Relaxed structures: Fm-3m Ag(111) on P63/mcm Ti5Si3(10-11)

17 cells of Ag(111) on 2 of Ti5Si3(10-11), with [2-31] along [1-210]; the film is strained by +2.9% and −3.1% in the plane and +0.3% along its normal. The learned potential PET-MAD placed the film on the substrate, for up to three pairs of terminations. DFT then relaxed up to 6 Å on each side of the interface, with the rest of the substrate held and the rest of the film rigid, and the same atoms of each slab alone.

The interface (Ag85Si36Ti60), relaxed in r2SCAN+rVV10:
181
Lattice="7.44 0 0 0 16.4391 0 0 0 35.84" pbc="T T F"
Ti 2.866 3.259 6.652
Ti 6.586 11.479 6.652
Ti 3.793 6.278 7.035
Ti 0.073 14.497 7.035
Si 5.217 4.114 7.059
Si 1.497 12.334 7.059
Si 6.757 0.484 7.434
Si 3.037 8.703 7.434
Ti 1.908 0.522 7.564
Ti 0.069 2.988 7.587
Ti 5.628 8.741 7.564
Ti 3.788 11.207 7.587
Si 1.485 5.137 7.762
Si 5.205 13.356 7.762
Ti 4.654 1.768 8.4
Ti 0.934 9.987 8.4
Ti 6.512 5.917 8.486
Ti 2.792 14.137 8.486
Si 2.257 2.509 9.023
Si 5.977 10.729 9.023
Ti 3.71 4.706 9.087
Ti 7.43 12.926 9.087
Ti 1.837 7.146 9.332
Ti 5.557 15.366 9.332
Si 4.494 7.165 9.378
Si 0.774 15.385 9.378
Ti 0.006 1.442 9.741
Ti 3.726 9.661 9.741
Si 5.993 3.596 9.763
Si 2.273 11.816 9.763
Ti 2.786 0.176 10.38
Ti 0.92 4.325 10.393
Ti 6.506 8.395 10.38
Ti 4.64 12.545 10.393
Si 5.179 0.892 10.948
Si 1.459 9.111 10.948
Ti 3.739 3.089 11.068
Ti 0.019 11.309 11.068
Ti 5.585 5.545 11.382
Si 2.915 5.565 11.387
Ti 1.865 13.765 11.382
Si 6.635 13.784 11.387
Ti 3.715 8.032 11.72
Ti 7.435 16.251 11.72
Si 1.464 1.993 11.813
Si 5.184 10.213 11.813
Ti 6.51 2.698 12.375
Ti 0.93 6.808 12.375
Ti 2.79 10.918 12.375
Ti 4.65 15.028 12.375
Si 5.982 7.518 12.959
Si 2.259 15.742 12.952
Ti 3.719 1.495 13.058
Ti 0.004 9.706 13.058
Ti 1.86 3.965 13.403
Si 4.53 3.974 13.373
Si 0.817 12.188 13.367
Ti 5.586 12.184 13.395
Ti 3.709 6.427 13.715
Ti 7.425 14.655 13.708
Si 5.979 0.412 13.798
Si 2.261 8.616 13.809
Ti 0.934 1.119 14.375
Ti 6.514 5.205 14.382
Ti 4.657 9.33 14.371
Ti 2.796 13.429 14.374
Si 1.444 5.923 15.01
Si 5.168 14.124 15.031
Ti 3.732 16.301 15.039
Ti 0.007 8.098 15.064
Ti 5.554 2.413 15.328
Ti 1.85 10.604 15.341
Si 2.919 2.345 15.419
Si 6.638 10.578 15.391
Ti 3.735 4.814 15.723
Ti 0.032 13.035 15.69
Si 5.18 7.015 15.799
Si 1.466 15.27 15.772
Ti 0.948 3.62 16.342
Ti 2.768 7.732 16.342
Ti 6.494 15.963 16.307
Ti 4.662 11.816 16.353
Si 5.969 4.362 17.027
Si 2.255 12.551 16.965
Ti 7.375 6.539 17.208
Ti 3.639 14.717 17.224
Ti 1.836 0.825 17.32
Si 4.407 0.852 17.295
Ti 5.529 9.039 17.252
Si 0.718 9.037 17.391
Si 5.955 13.687 17.63
Si 2.208 5.474 17.721
Ti 7.324 11.453 17.747
Ti 3.596 3.256 17.776
Ag 6.657 1.893 17.891
Ag 3.014 10.069 17.95
Ti 0.925 14.405 18.133
Ti 4.711 6.22 18.246
Ag 5.633 15.925 19.148
Ag 2.258 7.657 19.321
Ag 1.192 2.95 19.452
Ag 5.207 10.604 19.612
Ag 2.475 12.222 19.626
Ag 6.379 7.971 19.655
Ag 0.668 0.261 19.779
Ag 3.58 1.408 19.813
Ag 5.63 3.678 19.815
Ag 0.276 5.556 19.836
Ag 4.829 13.376 19.846
Ag 0.742 10.022 19.936
Ag 2.844 15.156 19.916
Ag 3.105 4.879 20.038
Ag 7.374 12.843 20.111
Ag 4.14 7.728 21.473
Ag 3.66 10.615 22.006
Ag 5.385 15.529 21.976
Ag 5.025 2.007 22.112
Ag 2.415 2.981 22.081
Ag 7.256 3.92 22.121
Ag 6.299 9.658 22.102
Ag 0.601 14.672 22.078
Ag 2.78 0.14 22.234
Ag 0.142 1.1 22.241
Ag 4.651 4.925 22.224
Ag 1.941 5.916 22.221
Ag 6.739 6.827 22.174
Ag 1.565 8.676 22.158
Ag 1.089 11.613 22.229
Ag 3.2 13.554 22.176
Ag 5.807 12.535 22.286
Ag 5.97 0.639 24.503
Ag 3.345 1.606 24.503
Ag 0.719 2.573 24.503
Ag 5.533 3.54 24.503
Ag 2.907 4.507 24.503
Ag 0.281 5.474 24.503
Ag 5.095 6.441 24.503
Ag 2.469 7.408 24.503
Ag 7.283 8.375 24.503
Ag 4.657 9.342 24.503
Ag 2.032 10.309 24.503
Ag 6.846 11.276 24.503
Ag 4.22 12.243 24.503
Ag 1.594 13.21 24.503
Ag 6.408 14.177 24.503
Ag 3.782 15.144 24.503
Ag 1.156 16.111 24.503
Ag 4.334 0.254 26.846
Ag 1.708 1.221 26.846
Ag 6.522 2.188 26.846
Ag 3.896 3.155 26.846
Ag 1.27 4.122 26.846
Ag 6.085 5.089 26.846
Ag 3.459 6.056 26.846
Ag 0.833 7.023 26.846
Ag 5.647 7.99 26.846
Ag 3.021 8.957 26.846
Ag 0.395 9.924 26.846
Ag 5.209 10.891 26.846
Ag 2.583 11.858 26.846
Ag 7.398 12.825 26.846
Ag 4.772 13.792 26.846
Ag 2.146 14.759 26.846
Ag 6.96 15.726 26.846
Ag 0.078 0.839 29.211
Ag 4.892 1.806 29.211
Ag 2.266 2.773 29.211
Ag 7.08 3.74 29.211
Ag 4.454 4.707 29.211
Ag 1.828 5.674 29.211
Ag 6.642 6.641 29.211
Ag 4.016 7.608 29.211
Ag 1.391 8.575 29.211
Ag 6.205 9.542 29.211
Ag 3.579 10.509 29.211
Ag 0.953 11.476 29.211
Ag 5.767 12.443 29.211
Ag 3.141 13.41 29.211
Ag 0.515 14.377 29.211
Ag 5.329 15.344 29.211
Ag 2.704 16.311 29.211

The strained slab of Fm-3m Ag(111) alone (Ag85), relaxed in r2SCAN+rVV10:
85
Lattice="7.44 0 0 0 16.4391 0 0 0 23.04" pbc="T T F"
Ag 4.404 0.404 6.811
Ag 1.779 1.371 6.815
Ag 6.593 2.339 6.813
Ag 3.967 3.304 6.814
Ag 1.342 4.272 6.812
Ag 6.156 5.239 6.814
Ag 3.53 6.207 6.814
Ag 0.904 7.172 6.812
Ag 5.719 8.141 6.814
Ag 3.092 9.108 6.812
Ag 0.468 10.074 6.814
Ag 5.283 11.042 6.812
Ag 2.656 12.008 6.812
Ag 0.03 12.977 6.812
Ag 4.844 13.943 6.813
Ag 2.216 14.908 6.813
Ag 7.032 15.878 6.813
Ag 2.776 0.026 9.176
Ag 0.149 0.994 9.176
Ag 4.963 1.961 9.176
Ag 2.337 2.927 9.175
Ag 7.152 3.895 9.176
Ag 4.526 4.861 9.176
Ag 1.901 5.828 9.177
Ag 6.715 6.795 9.176
Ag 4.088 7.762 9.175
Ag 1.462 8.729 9.176
Ag 6.277 9.697 9.176
Ag 3.65 10.663 9.176
Ag 1.025 11.631 9.175
Ag 5.84 12.598 9.177
Ag 3.213 13.564 9.175
Ag 0.587 14.532 9.176
Ag 5.401 15.498 9.176
Ag 5.953 0.608 11.52
Ag 3.327 1.575 11.52
Ag 0.701 2.542 11.52
Ag 5.515 3.509 11.52
Ag 2.889 4.476 11.52
Ag 0.264 5.443 11.52
Ag 5.078 6.41 11.52
Ag 2.452 7.377 11.52
Ag 7.266 8.344 11.52
Ag 4.64 9.311 11.52
Ag 2.014 10.278 11.52
Ag 6.828 11.245 11.52
Ag 4.202 12.212 11.52
Ag 1.577 13.179 11.52
Ag 6.391 14.146 11.52
Ag 3.765 15.113 11.52
Ag 1.139 16.08 11.52
Ag 4.317 0.223 13.864
Ag 1.691 1.19 13.864
Ag 6.505 2.157 13.864
Ag 3.879 3.124 13.864
Ag 1.253 4.091 13.864
Ag 6.067 5.058 13.864
Ag 3.441 6.025 13.864
Ag 0.816 6.992 13.864
Ag 5.63 7.959 13.864
Ag 3.004 8.926 13.864
Ag 0.378 9.893 13.864
Ag 5.192 10.86 13.864
Ag 2.566 11.827 13.864
Ag 7.38 12.794 13.864
Ag 4.754 13.761 13.864
Ag 2.128 14.728 13.864
Ag 6.942 15.695 13.864
Ag 0.06 0.808 16.229
Ag 4.874 1.775 16.229
Ag 2.248 2.742 16.229
Ag 7.063 3.709 16.229
Ag 4.437 4.676 16.229
Ag 1.811 5.643 16.229
Ag 6.625 6.61 16.229
Ag 3.999 7.577 16.229
Ag 1.373 8.544 16.229
Ag 6.187 9.511 16.229
Ag 3.561 10.478 16.229
Ag 0.935 11.445 16.229
Ag 5.75 12.412 16.229
Ag 3.124 13.379 16.229
Ag 0.498 14.346 16.229
Ag 5.312 15.313 16.229
Ag 2.686 16.28 16.229

The interface (Ag85Si36Ti60), relaxed in r2SCAN+rVV10:
181
Lattice="7.44 0 0 0 16.4391 0 0 0 35.84" pbc="T T F"
Ti 3.822 6.325 6.754
Ti 0.102 14.544 6.754
Si 5.296 4.081 6.906
Si 1.576 12.301 6.906
Si 6.769 0.535 7.089
Si 3.049 8.754 7.089
Ti 1.873 0.364 7.292
Ti 0.12 3.048 7.259
Ti 5.593 8.583 7.292
Ti 3.84 11.268 7.259
Si 1.449 5.218 7.512
Si 5.169 13.437 7.512
Ti 4.697 1.747 8.111
Ti 0.977 9.966 8.111
Ti 6.547 5.961 8.197
Ti 2.827 14.181 8.197
Si 2.264 2.45 8.657
Ti 3.659 4.687 8.708
Si 5.984 10.67 8.657
Ti 7.379 12.906 8.708
Ti 1.847 7.188 9.024
Ti 5.567 15.408 9.024
Si 4.495 7.132 9.119
Si 0.775 15.351 9.119
Ti 0.006 1.443 9.414
Si 5.996 3.623 9.385
Ti 3.726 9.662 9.414
Si 2.276 11.843 9.385
Ti 2.792 0.172 10.069
Ti 0.934 4.308 10.053
Ti 6.512 8.392 10.069
Ti 4.654 12.528 10.053
Si 5.184 0.898 10.634
Si 1.465 9.118 10.634
Ti 3.745 3.089 10.704
Ti 0.025 11.308 10.704
Si 2.925 5.567 11.049
Si 6.645 13.786 11.049
Ti 5.594 5.53 11.076
Ti 1.874 13.75 11.076
Ti 3.713 8.043 11.416
Ti 7.433 16.262 11.416
Si 1.47 2.001 11.473
Si 5.19 10.22 11.473
Ti 6.51 2.698 12.047
Ti 0.93 6.808 12.048
Ti 2.79 10.918 12.047
Ti 4.65 15.028 12.048
Si 5.987 7.53 12.643
Si 2.261 15.751 12.638
Ti 3.721 1.496 12.719
Ti 0.005 9.717 12.728
Si 4.535 3.969 13.036
Si 0.809 12.196 13.018
Ti 1.88 3.955 13.086
Ti 5.594 12.171 13.078
Ti 3.719 6.436 13.389
Ti 7.433 14.653 13.375
Si 5.971 0.387 13.473
Si 2.256 8.603 13.492
Ti 6.526 5.207 14.044
Ti 2.795 13.434 14.032
Ti 0.909 1.137 14.088
Ti 4.634 9.352 14.095
Si 1.458 5.912 14.702
Ti 0.021 8.066 14.731
Si 5.168 14.141 14.669
Ti 3.73 16.299 14.719
Ti 5.574 2.368 15.006
Ti 1.857 10.633 14.979
Si 2.947 2.334 15.085
Si 6.667 10.534 15.12
Ti 3.767 4.814 15.389
Si 5.213 7.061 15.445
Ti 0.039 13.03 15.356
Si 1.48 15.268 15.419
Ti 4.645 11.836 15.894
Ti 0.968 3.594 15.985
Ti 2.801 7.719 16.046
Ti 6.52 15.953 15.995
Si 6.03 4.288 16.6
Si 2.268 12.527 16.653
Ti 3.657 14.673 16.879
Ti 1.902 0.781 16.991
Si 4.513 0.766 17.04
Ti 7.417 6.476 16.959
Si 0.783 9.072 17
Ti 5.628 8.996 17.089
Si 5.987 13.681 17.331
Ti 3.75 3.147 17.45
Si 2.267 5.377 17.403
Ti 6.759 1.88 17.523
Ti 3.028 10.172 17.49
Ti 7.388 11.47 17.456
Ti 4.687 6.146 17.744
Ti 0.959 14.424 17.785
Ag 4.575 12.267 18.866
Ag 5.524 15.682 18.987
Ag 1.306 2.947 19.123
Ag 6.387 4.57 19.247
Ag 3.26 0.951 19.498
Ag 6.415 7.575 19.544
Ag 1.542 8.819 19.529
Ag 0.591 0.177 19.605
Ag 1.931 11.824 19.602
Ag 1.272 5.882 19.674
Ag 2.878 14.613 19.72
Ag 4.278 9.669 19.78
Ag 5.715 2.035 19.945
Ag 3.693 4.254 19.888
Ag 6.811 10.514 19.855
Ag 7.011 13.4 19.853
Ag 3.689 7.067 19.954
Ag 2.502 2.546 21.889
Ag 0.278 4.423 21.906
Ag 3.738 11.358 21.929
Ag 4.674 0.561 22.031
Ag 5.522 6.345 21.989
Ag 0.665 7.407 21.982
Ag 1.131 10.323 22.023
Ag 1.571 13.274 22.008
Ag 4.307 14.132 22.006
Ag 6.86 15.205 21.952
Ag 2.073 16.108 22.021
Ag 7.352 1.591 22.073
Ag 5.103 3.538 22.147
Ag 5.924 9.233 22.106
Ag 2.828 5.503 22.152
Ag 3.238 8.475 22.16
Ag 6.38 12.168 22.152
Ag 6.298 0.246 24.394
Ag 1.484 1.213 24.394
Ag 4.11 2.18 24.394
Ag 6.736 3.147 24.394
Ag 1.922 4.114 24.394
Ag 4.548 5.081 24.394
Ag 7.174 6.048 24.394
Ag 2.36 7.015 24.394
Ag 4.986 7.982 24.394
Ag 0.171 8.949 24.394
Ag 2.797 9.916 24.394
Ag 5.423 10.883 24.394
Ag 0.609 11.85 24.394
Ag 3.235 12.817 24.394
Ag 5.861 13.784 24.394
Ag 1.047 14.752 24.394
Ag 3.673 15.719 24.394
Ag 3.121 0.829 26.737
Ag 5.747 1.796 26.737
Ag 0.932 2.763 26.737
Ag 3.558 3.73 26.737
Ag 6.184 4.697 26.737
Ag 1.37 5.664 26.737
Ag 3.996 6.631 26.737
Ag 6.622 7.598 26.737
Ag 1.808 8.565 26.737
Ag 4.434 9.532 26.737
Ag 7.059 10.499 26.737
Ag 2.245 11.466 26.737
Ag 4.871 12.433 26.737
Ag 0.057 13.4 26.737
Ag 2.683 14.367 26.737
Ag 5.309 15.334 26.737
Ag 0.495 16.301 26.737
Ag 4.751 0.447 29.102
Ag 7.377 1.414 29.102
Ag 2.563 2.381 29.102
Ag 5.189 3.348 29.102
Ag 0.375 4.315 29.102
Ag 3.001 5.282 29.102
Ag 5.627 6.249 29.102
Ag 0.812 7.216 29.102
Ag 3.438 8.183 29.102
Ag 6.064 9.15 29.102
Ag 1.25 10.117 29.102
Ag 3.876 11.084 29.102
Ag 6.502 12.051 29.102
Ag 1.688 13.018 29.102
Ag 4.314 13.985 29.102
Ag 6.939 14.952 29.102
Ag 2.125 15.919 29.102

The interface (Ag85Si36Ti60), relaxed in r2SCAN+rVV10:
181
Lattice="7.44 0 0 0 16.4391 0 0 0 35.84" pbc="T T F"
Ti 2.867 3.226 6.738
Ti 6.587 11.446 6.738
Ti 0.735 7.548 6.906
Ti 4.455 15.768 6.906
Si 5.199 4.103 7.146
Ti 3.834 6.309 7.122
Si 1.48 12.323 7.146
Ti 0.114 14.529 7.122
Si 6.68 0.494 7.447
Si 2.96 8.714 7.447
Ti 1.885 0.514 7.677
Ti 0.064 3.029 7.694
Ti 5.605 8.733 7.677
Ti 3.784 11.248 7.694
Si 1.495 5.2 7.809
Si 5.215 13.42 7.809
Ti 4.647 1.757 8.487
Ti 0.927 9.977 8.487
Ti 6.514 5.914 8.55
Ti 2.794 14.133 8.55
Si 2.248 2.502 9.125
Si 5.968 10.722 9.125
Ti 3.691 4.692 9.17
Ti 7.411 12.912 9.17
Ti 1.857 7.146 9.483
Si 4.511 7.136 9.499
Si 0.791 15.356 9.499
Ti 5.577 15.365 9.483
Ti 7.437 1.421 9.811
Ti 3.717 9.641 9.811
Si 5.991 3.591 9.858
Si 2.271 11.811 9.858
Ti 2.803 0.171 10.474
Ti 0.921 4.318 10.486
Ti 6.523 8.39 10.474
Ti 4.641 12.538 10.486
Si 5.186 0.901 11.053
Si 1.466 9.12 11.053
Ti 3.737 3.086 11.165
Ti 0.017 11.305 11.165
Ti 5.587 5.538 11.484
Si 2.917 5.552 11.488
Ti 1.867 13.757 11.484
Si 6.637 13.771 11.488
Ti 3.72 8.021 11.806
Ti 0 16.241 11.806
Si 1.459 1.98 11.904
Si 5.179 10.2 11.904
Ti 6.51 2.698 12.472
Ti 0.93 6.808 12.473
Ti 2.79 10.918 12.472
Ti 4.65 15.028 12.473
Ti 3.726 1.472 13.137
Si 5.971 7.492 13.111
Ti 0.002 9.683 13.129
Si 2.256 15.72 13.086
Si 4.526 3.949 13.502
Ti 1.855 3.98 13.479
Si 0.803 12.163 13.486
Ti 5.569 12.204 13.461
Ti 3.683 6.416 13.816
Ti 7.415 14.637 13.809
Si 5.987 0.392 13.907
Si 2.257 8.625 13.9
Ti 0.939 1.133 14.45
Ti 4.64 9.368 14.44
Ti 2.784 13.403 14.531
Ti 6.508 5.172 14.567
Si 1.452 5.92 15.137
Si 5.159 14.129 15.129
Ti 0.03 8.139 15.191
Ti 3.742 16.316 15.163
Si 2.925 2.398 15.432
Si 6.623 10.64 15.389
Ti 5.564 2.352 15.46
Ti 1.838 10.59 15.482
Si 5.183 7.114 15.779
Ti 0.062 13.074 15.797
Ti 3.809 4.835 15.855
Si 1.473 15.273 15.851
Ti 0.922 3.577 16.425
Ti 2.764 7.806 16.445
Ti 4.609 11.796 16.383
Ti 6.509 15.942 16.46
Si 2.231 12.57 17.123
Si 5.951 4.221 17.166
Ti 7.302 6.491 17.207
Ti 1.847 0.888 17.279
Ti 5.55 9.154 17.319
Ti 3.627 14.72 17.291
Si 4.469 0.766 17.474
Si 0.707 8.953 17.564
Si 2.16 5.496 17.707
Ti 7.327 11.393 17.707
Si 5.925 13.613 17.695
Ti 3.476 3.146 17.873
Ag 6.731 1.764 18.082
Ag 2.84 10.271 18.189
Ag 4.573 6.361 18.298
Ag 0.109 4.585 19.258
Ag 2.009 7.646 19.45
Ag 5.023 11.68 19.455
Ag 0.721 15.893 19.503
Ag 5.472 15.081 19.637
Ag 3.393 0.402 19.72
Ag 2.822 13.627 19.673
Ag 1.401 2.275 19.774
Ag 4.491 8.857 19.84
Ag 0.121 13.083 19.798
Ag 5.236 3.167 19.938
Ag 6.683 7.156 19.861
Ag 7.347 9.876 19.892
Ag 2.911 4.875 20.016
Ag 6.948 2.607 22.031
Ag 7.385 5.472 21.997
Ag 2.862 9.446 21.989
Ag 5.548 10.377 22.038
Ag 0.755 11.393 22.04
Ag 3.389 12.259 22.034
Ag 5.962 13.293 22.035
Ag 3.831 15.18 21.995
Ag 6.468 16.193 22.008
Ag 1.666 0.656 22.063
Ag 4.299 1.649 22.079
Ag 4.72 4.63 22.142
Ag 2.497 6.585 22.098
Ag 5.114 7.45 22.138
Ag 0.322 8.392 22.149
Ag 1.204 14.267 22.058
Ag 2.105 3.543 22.181
Ag 4.798 0.114 24.42
Ag 7.424 1.081 24.42
Ag 2.61 2.048 24.42
Ag 5.235 3.015 24.42
Ag 0.421 3.982 24.42
Ag 3.047 4.949 24.42
Ag 5.673 5.916 24.42
Ag 0.859 6.883 24.42
Ag 3.485 7.85 24.42
Ag 6.111 8.817 24.42
Ag 1.296 9.784 24.42
Ag 3.922 10.751 24.42
Ag 6.548 11.718 24.42
Ag 1.734 12.685 24.42
Ag 4.36 13.652 24.42
Ag 6.986 14.62 24.42
Ag 2.172 15.586 24.42
Ag 3.161 0.499 26.764
Ag 5.787 1.466 26.764
Ag 0.973 2.433 26.764
Ag 3.599 3.4 26.764
Ag 6.225 4.367 26.764
Ag 1.411 5.334 26.764
Ag 4.037 6.301 26.764
Ag 6.663 7.268 26.764
Ag 1.849 8.235 26.764
Ag 4.474 9.202 26.764
Ag 7.1 10.169 26.764
Ag 2.286 11.136 26.764
Ag 4.912 12.103 26.764
Ag 0.098 13.07 26.764
Ag 2.724 14.037 26.764
Ag 5.35 15.004 26.764
Ag 0.535 15.971 26.764
Ag 1.531 0.881 29.128
Ag 4.157 1.848 29.128
Ag 6.783 2.815 29.128
Ag 1.969 3.782 29.128
Ag 4.594 4.749 29.128
Ag 7.22 5.716 29.128
Ag 2.406 6.683 29.128
Ag 5.032 7.65 29.128
Ag 0.218 8.617 29.128
Ag 2.844 9.584 29.128
Ag 5.47 10.551 29.128
Ag 0.656 11.518 29.128
Ag 3.281 12.485 29.128
Ag 5.907 13.452 29.128
Ag 1.093 14.419 29.128
Ag 3.719 15.386 29.128
Ag 6.345 16.353 29.128
